Relaxed surfaces of Y4Hf5N10 (C2/m)

Miller indices refer to the conventional cell with roughly a = 17.5 Å, b = 3.3 Å, c = 9.3 Å, beta = 105.3°. A slab's termination, or an adsorbate's site, needn't be the most stable one. Unless it was free, the lattice is the bulk crystal's, which may come from another functional.

A (001) slab (10 Hf, 20 N and 8 Y atoms), relaxed in r2SCAN:
38
Lattice="3.2955 0 0 -1.6478 8.773 0 0 0 31.8976" pbc="T T F"
N 1.648 4.605 7.679
Hf 0 5.709 8.104
N 1.648 7.322 8.569
Y 1.648 0.148 8.791
N 0 1.709 9.403
Y 1.648 3.375 9.524
N 0 5.176 10.207
Hf 1.648 6.742 10.685
N 0 8.296 11.038
Hf 0 1.21 11.502
N 1.648 2.847 11.932
Hf 0 4.362 12.355
N 1.648 5.934 12.785
Y 0 7.723 13.401
N 0 0.598 13.521
Y 1.648 2.087 14.308
N 0 3.827 14.571
Hf 1.648 5.408 15.008
N 0 6.634 15.345
N 1.648 2.139 16.553
Hf 0 3.365 16.89
N 1.648 4.946 17.326
Y 0 6.686 17.589
N 1.648 8.175 18.376
Y 1.648 1.05 18.496
N 0 2.839 19.112
Hf 1.648 4.411 19.543
N 0 5.926 19.965
Hf 1.648 7.563 20.395
N 1.648 0.477 20.86
Hf 0 2.031 21.213
N 1.648 3.597 21.691
Y 0 5.398 22.373
N 1.648 7.064 22.495
Y 0 8.625 23.107
N 0 1.451 23.329
Hf 1.648 3.064 23.794
N 0 4.168 24.218

A (510) slab (25 Hf, 50 N and 20 Y atoms), relaxed in r2SCAN:
95
Lattice="9.2065 0 0 2.2215 11.8283 0 0 0 25.4983" pbc="T T F"
N 2.206 7.853 7.515
Y 9.217 2.633 7.93
Y 9.312 7.25 7.931
N 9.118 0.214 7.998
Y 4.516 2.655 7.974
N 4.783 4.908 8.048
N 8.886 4.942 8.001
Y 4.301 7.223 7.973
Hf 2.187 9.814 7.989
N 6.817 7.357 8.146
N 4.595 9.757 8.088
N 9.019 9.825 8.071
N 4.571 0.072 8.225
Hf 6.811 0.2 8.226
N 6.838 2.399 8.194
Hf 2.376 0.111 8.255
N 2.287 2.195 8.258
Hf 6.843 5.09 8.28
Hf 6.809 9.556 8.307
N 2.2 9.965 9.993
N 6.869 0.235 10.328
Hf 9.172 0.242 10.318
N 9.164 2.535 10.292
Y 9.352 4.958 10.288
N 8.993 7.254 10.327
N 2.283 0.141 10.367
N 4.572 2.427 10.412
Hf 2.29 2.466 10.379
Hf 6.841 2.571 10.361
Y 4.395 4.911 10.351
N 6.855 4.873 10.442
N 4.672 7.21 10.359
Hf 6.837 7.211 10.44
N 6.812 9.602 10.39
Hf 4.582 0.162 10.492
Y 4.316 9.476 10.477
Y 9.282 9.52 10.452
N 2.264 4.503 10.762
N 9.173 0.461 12.391
N 4.575 0.091 12.725
N 6.861 2.543 12.666
Hf 9.162 2.514 12.676
Hf 6.868 4.848 12.674
N 9.133 4.815 12.743
Y 4.422 7.166 12.739
Y 9.299 7.213 12.705
Hf 6.825 9.533 12.749
N 8.943 9.56 12.74
Y 2.129 0.024 12.793
Y 7.006 0.071 12.759
N 2.295 2.423 12.755
Hf 4.56 2.389 12.824
Hf 2.266 4.724 12.822
N 4.567 4.694 12.832
N 6.853 7.146 12.773
N 4.707 9.505 12.758
N 2.255 6.776 13.107
N 9.164 2.734 14.736
Hf 6.846 7.075 15.007
Y 4.367 9.546 15.047
Y 9.333 9.589 15.022
Hf 4.591 0.026 15.058
N 6.756 0.027 15.139
Y 7.033 2.326 15.148
N 4.573 2.365 15.057
Hf 4.587 4.666 15.137
N 6.856 4.81 15.086
Hf 9.138 4.771 15.119
N 9.145 7.097 15.131
N 6.837 9.463 15.109
Y 2.076 2.279 15.21
N 2.264 4.702 15.206
Hf 2.256 6.996 15.181
N 4.559 7.002 15.17
N 4.656 11.811 15.171
N 2.243 9.101 15.506
Hf 4.585 2.147 17.219
N 9.141 5.042 17.24
Hf 9.052 7.126 17.243
Hf 6.841 9.51 17.191
N 4.59 4.838 17.304
Hf 4.617 7.038 17.273
N 6.857 7.165 17.273
N 6.645 2.329 17.45
N 4.63 9.241 17.428
N 9.054 9.309 17.41
N 6.833 11.709 17.352
Y 7.127 0.014 17.525
N 2.542 2.295 17.498
Y 6.912 4.583 17.525
N 2.31 7.023 17.5
Hf 2.256 9.251 17.509
Y 2.211 4.604 17.569
Y 4.338 11.815 17.567
N 2.237 11.213 17.984

A (10-2) slab (25 Hf, 50 N and 20 Y atoms), relaxed in r2SCAN:
95
Lattice="3.2955 0 0 0 33.95 0 0 0 24.877" pbc="T T F"
N 0 33.811 7.569
Y 1.648 32.29 7.706
N 0 6.202 7.826
Y 1.648 15.514 7.838
N 0 27.035 7.799
N 0 30.105 7.815
Y 1.648 1.565 7.949
Hf 1.648 5.024 7.9
N 0 11.037 7.904
Y 1.648 18.915 7.871
N 0 23.8 7.851
Hf 1.648 25.403 7.909
N 0 3.328 7.964
Hf 1.648 12.199 8.011
N 0 13.898 8.034
N 0 17.221 7.951
N 0 20.685 7.959
Hf 1.648 28.69 7.955
Hf 1.648 22.172 8.121
Y 0 6.976 9.902
N 1.648 25.457 9.892
N 1.648 31.78 9.914
Y 0 10.263 9.983
N 1.648 28.806 10.014
Hf 0 30.535 10.014
N 1.648 2.176 10.13
Hf 0 3.456 10.089
N 1.648 5.151 10.117
N 1.648 12.209 10.187
Hf 0 13.84 10.212
N 1.648 15.463 10.157
Hf 0 17.195 10.196
N 1.648 18.808 10.204
N 1.648 22.042 10.239
N 1.648 8.632 10.318
Hf 0 20.415 10.264
Y 0 23.824 10.323
Y 0 27.064 10.321
Y 1.648 32.422 12.157
Y 1.648 1.716 12.293
N 0 17.096 12.303
N 0 30.663 12.277
N 0 3.616 12.427
Hf 1.648 5.243 12.41
N 0 6.803 12.421
Hf 1.648 8.596 12.439
N 0 27.74 12.392
Hf 1.648 29.06 12.408
N 0 10.39 12.456
Hf 1.648 11.95 12.467
N 0 13.577 12.45
Hf 1.648 22.082 12.469
N 0 23.403 12.485
N 0 0.097 12.574
Y 1.648 15.477 12.584
N 0 20.48 12.6
Y 1.648 18.72 12.72
N 1.648 8.56 14.559
Y 0 24.078 14.556
Y 0 27.319 14.554
N 1.648 29.101 14.638
Hf 0 30.727 14.613
Hf 0 -0.002 14.681
N 1.648 1.729 14.72
Hf 0 3.353 14.665
N 1.648 4.983 14.69
N 1.648 15.016 14.747
N 1.648 32.334 14.673
N 1.648 12.041 14.76
Hf 0 13.737 14.788
Y 0 6.929 14.895
Hf 0 20.607 14.863
N 1.648 22.337 14.863
Y 0 10.216 14.975
N 1.648 19.362 14.963
N 1.648 25.685 14.985
N 0 3.294 16.843
Hf 1.648 28.971 16.756
Hf 1.648 4.994 16.866
N 0 13.865 16.913
Y 1.648 15.627 16.928
Hf 1.648 22.453 16.922
N 0 30.458 16.918
N 0 33.921 16.926
Y 1.648 1.678 17.039
N 0 6.156 16.973
Hf 1.648 12.168 16.977
Hf 1.648 25.739 16.968
N 0 27.342 17.026
Y 1.648 32.228 17.006
N 0 10.99 17.051
N 0 21.037 17.062
N 0 24.107 17.078
Y 1.648 18.853 17.171
N 0 17.331 17.308

A (20-3) slab (20 Hf, 40 N and 16 Y atoms), relaxed in r2SCAN:
76
Lattice="3.2955 0 0 1.6478 25.5879 0 0 0 27.1611" pbc="T T F"
N 3.296 6.836 7.656
Hf 1.648 5.657 7.877
N 3.296 0.494 8.043
N 3.296 3.983 8.106
Y 1.648 2.218 8.268
Y 3.296 24.573 8.313
N 1.648 22.417 8.612
N 1.648 19.346 8.862
Hf 3.296 21.019 8.876
Hf 3.296 17.727 9.104
N 1.648 16.108 9.174
N 1.648 12.991 9.542
Y 3.296 7.829 9.64
Y 3.296 11.208 9.578
Hf 3.296 14.501 9.566
N 1.648 9.549 9.84
N 1.648 6.001 10.051
Hf 3.296 4.299 10.215
N 1.648 3.041 10.386
N 3.296 24.274 10.561
Hf 1.648 23.044 10.772
N 3.296 21.312 10.915
N 3.296 17.943 11.075
Y 1.648 19.592 11.365
Y 1.648 16.339 11.619
N 3.296 14.538 11.675
Hf 1.648 12.901 11.849
N 3.296 11.3 11.907
Hf 1.648 9.628 12.015
N 3.296 7.865 12.137
Hf 1.648 6.285 12.304
N 3.296 4.701 12.533
Y 1.648 2.81 12.605
Y 3.296 25.147 12.734
N 3.296 1.212 13.026
N 1.648 23.39 13.016
Hf 3.296 21.785 13.263
N 1.648 20.473 13.358
N 1.648 16.084 13.803
Hf 3.296 14.771 13.898
N 1.648 9.757 14.135
N 1.648 13.166 14.145
Y 3.296 11.409 14.427
N 1.648 6.268 14.628
Y 3.296 8.158 14.556
Hf 3.296 4.684 14.857
N 1.648 3.103 15.024
Hf 3.296 1.341 15.146
Hf 1.648 23.655 15.312
N 3.296 25.256 15.254
Y 1.648 20.217 15.542
N 3.296 22.018 15.486
Y 1.648 16.965 15.796
N 3.296 18.613 16.086
N 3.296 15.244 16.246
Hf 1.648 13.512 16.389
N 3.296 12.282 16.6
N 3.296 7.928 16.775
Hf 1.648 6.669 16.946
N 3.296 4.967 17.11
N 3.296 1.419 17.321
Y 1.648 3.139 17.521
Hf 3.296 22.055 17.595
N 1.648 23.566 17.619
Y 3.296 25.348 17.583
N 1.648 20.448 17.987
Hf 3.296 18.829 18.058
Hf 3.296 15.537 18.285
N 1.648 17.21 18.299
N 1.648 14.139 18.55
Y 3.296 11.983 18.848
Y 3.296 8.751 18.893
N 1.648 6.985 19.056
N 1.648 10.475 19.118
Hf 3.296 5.311 19.284
N 1.648 4.132 19.505
